Relaxed surfaces of ZrPt3 (R-3m)

Miller indices refer to the conventional cell with roughly a = 5.7 Å, c = 20.9 Å. A slab's termination, or an adsorbate's site, needn't be the most stable one. Unless it was free, the lattice is the bulk crystal's, which may come from another functional.

A (0001) slab (18 Pt and 6 Zr atoms), relaxed in r2SCAN+rVV10 with the first 8 atoms held:
24
Lattice="5.6675 0 0 -2.8338 4.9082 0 0 0 26.5974" pbc="T T F"
Zr 0 0 12.073
Pt 2.834 0.032 12.145
Pt 1.444 2.438 12.145
Pt 4.223 2.438 12.145
Pt 1.417 0.818 14.452
Pt 4.251 0.818 14.452
Zr 0 3.272 14.452
Pt 2.834 3.272 14.452
Pt -1.379 2.476 7.513
Pt 1.379 2.476 7.513
Pt 0 4.864 7.513
Zr 0 0 7.595
Pt 1.435 0.829 9.819
Pt 4.232 0.829 9.819
Zr 0 3.272 9.785
Pt 2.834 3.251 9.819
Pt 0 1.61 16.748
Pt -1.44 4.103 16.748
Pt 1.44 4.103 16.748
Zr 2.834 1.636 16.878
Zr 0 3.272 18.969
Pt 1.449 0.836 19.083
Pt 4.219 0.836 19.083
Pt 2.834 3.236 19.083

A (0001) slab (18 Pt and 6 Zr atoms), relaxed in r2SCAN+rVV10:
24
Lattice="5.6675 0 0 -2.8338 4.9082 0 0 0 26.71" pbc="T T F"
Zr 0 0 7.625
Pt -1.39 2.47 7.586
Pt 1.39 2.47 7.586
Pt 0 4.877 7.586
Zr 0 3.272 9.817
Pt 1.423 0.821 9.885
Pt 4.245 0.821 9.885
Pt 2.834 3.265 9.885
Pt 0 1.606 12.187
Pt -1.443 4.105 12.187
Pt 1.443 4.105 12.187
Zr 2.834 1.636 12.28
Zr 0 3.272 14.43
Pt 1.39 0.803 14.523
Pt 4.277 0.803 14.523
Pt 2.834 3.303 14.523
Pt 0 1.643 16.825
Pt -1.411 4.087 16.825
Pt 1.411 4.087 16.825
Zr 2.834 1.636 16.893
Zr 0 0 19.085
Pt 2.834 0.031 19.124
Pt 1.444 2.439 19.124
Pt 4.224 2.439 19.124

A (10-11) slab (27 Pt and 9 Zr atoms), relaxed in r2SCAN+rVV10 with the first 12 atoms held:
36
Lattice="5.6675 0 0 -2.8338 7.1421 0 0 0 28.2845" pbc="T T F"
Pt 1.417 0.562 12.278
Pt 4.251 0.562 12.278
Pt 1.389 3.179 13.326
Pt 4.278 3.179 13.326
Pt 0 5.639 13.572
Zr 2.834 5.576 13.619
Pt 0 1.124 14.667
Zr 2.834 1.124 14.667
Zr 0 3.815 15.714
Pt 2.834 3.752 15.762
Pt -1.444 6.212 16.007
Pt 1.444 6.212 16.007
Pt -1.419 6.51 7.668
Pt 1.419 6.51 7.668
Pt 1.444 2.035 8.546
Pt 4.223 2.035 8.546
Pt 2.834 4.375 8.503
Zr 0 4.435 8.853
Pt 0 7.139 9.924
Zr 2.834 7.068 9.862
Zr 2.834 2.71 10.821
Pt 0 2.619 10.985
Pt -1.385 5.071 11.243
Pt 1.385 5.071 11.243
Pt 1.413 1.691 17.068
Pt 4.255 1.691 17.068
Pt -1.447 4.28 18.105
Pt 1.447 4.28 18.105
Pt 2.834 6.754 18.317
Zr 0 6.726 18.439
Zr 0 2.262 19.513
Pt 2.834 2.353 19.56
Zr 2.834 4.992 20.406
Pt 0 4.94 20.477
Pt 1.467 0.207 20.704
Pt 4.2 0.207 20.704

A (01-12) slab (27 Pt and 9 Zr atoms), relaxed in r2SCAN+rVV10 with the first 12 atoms held:
36
Lattice="5.6675 0 0 0 7.6838 0 0 0 26.6032" pbc="T T F"
Pt 1.389 3.151 11.941
Pt 4.278 3.151 11.941
Pt 0 5.594 12.169
Zr 2.834 5.594 12.169
Pt 1.389 0.352 12.397
Pt 4.278 0.352 12.397
Zr 2.834 2.048 14.116
Pt 0 2.126 14.118
Pt 1.417 4.549 14.389
Pt 4.251 4.549 14.389
Zr 0 7.049 14.662
Pt 2.834 6.971 14.66
Pt 1.431 5.297 7.589
Pt 4.236 5.297 7.589
Zr 0 0.051 7.814
Pt 2.834 0.06 7.769
Pt 1.461 2.467 7.895
Pt 4.206 2.467 7.895
Zr 0 4.128 9.595
Pt 2.834 4.232 9.719
Pt 1.419 6.661 9.975
Pt 4.249 6.661 9.975
Zr 2.834 1.501 10.113
Pt 0 1.378 10.228
Pt 1.433 1.059 16.366
Pt 4.234 1.059 16.366
Pt 2.834 3.525 16.622
Zr 0 3.466 16.683
Pt 1.448 5.972 16.865
Pt 4.22 5.972 16.865
Pt 2.834 0.021 18.545
Zr 0 7.665 18.557
Pt 1.405 2.471 18.857
Pt 4.263 2.471 18.857
Pt 0 4.827 19.017
Zr 2.834 4.946 19.018

A (02-21) slab (45 Pt and 15 Zr atoms), relaxed in r2SCAN+rVV10:
60
Lattice="5.6675 0 0 -2.8338 14.0004 0 0 0 25.8663" pbc="T T F"
Pt 1.448 2.38 7.548
Pt 4.22 2.38 7.548
Pt 0 9.366 7.7
Zr 2.834 9.501 7.674
Zr 0 0.026 8.137
Pt 2.834 0.043 8.058
Pt 1.434 7.003 8.078
Pt 4.233 7.003 8.078
Pt 2.834 4.674 8.365
Zr 0 4.549 8.585
Pt -1.37 11.638 8.566
Pt 1.37 11.638 8.566
Zr 2.834 2.182 9.875
Pt 0 2.091 10.007
Pt -1.408 9.111 10.003
Pt 1.408 9.111 10.003
Zr 2.834 6.674 10.41
Pt 0 6.707 10.52
Pt -1.42 13.703 10.504
Pt 1.42 13.703 10.504
Pt 1.383 4.318 11.039
Pt 4.285 4.318 11.039
Zr 2.834 11.278 10.96
Pt 0 11.34 11.052
Pt 1.388 1.815 12.367
Pt 4.279 1.815 12.367
Pt 2.834 8.807 12.421
Zr 0 8.884 12.443
Pt 1.417 6.427 12.933
Pt 4.251 6.427 12.933
Zr 0 13.427 12.933
Pt 2.834 13.427 12.933
Pt 0 4.047 13.445
Zr 2.834 3.969 13.423
Pt -1.445 11.038 13.499
Pt 1.445 11.038 13.499
Pt 2.834 1.514 14.814
Pt -1.451 8.535 14.828
Pt 1.451 8.535 14.828
Zr 0 1.575 14.906
Pt 2.834 6.146 15.347
Pt -1.42 13.15 15.363
Pt 1.42 13.15 15.363
Zr 0 6.179 15.457
Pt 1.426 3.742 15.864
Pt 4.242 3.742 15.864
Pt 2.834 10.762 15.859
Zr 0 10.671 15.992
Pt 1.463 1.215 17.3
Pt 4.204 1.215 17.3
Zr 2.834 8.304 17.282
Pt 0 8.179 17.501
Zr 2.834 12.828 17.729
Pt 1.399 5.851 17.788
Pt 4.268 5.851 17.788
Pt 0 12.81 17.808
Zr 0 3.353 18.192
Pt 2.834 3.487 18.167
Pt -1.386 10.473 18.318
Pt 1.386 10.473 18.318
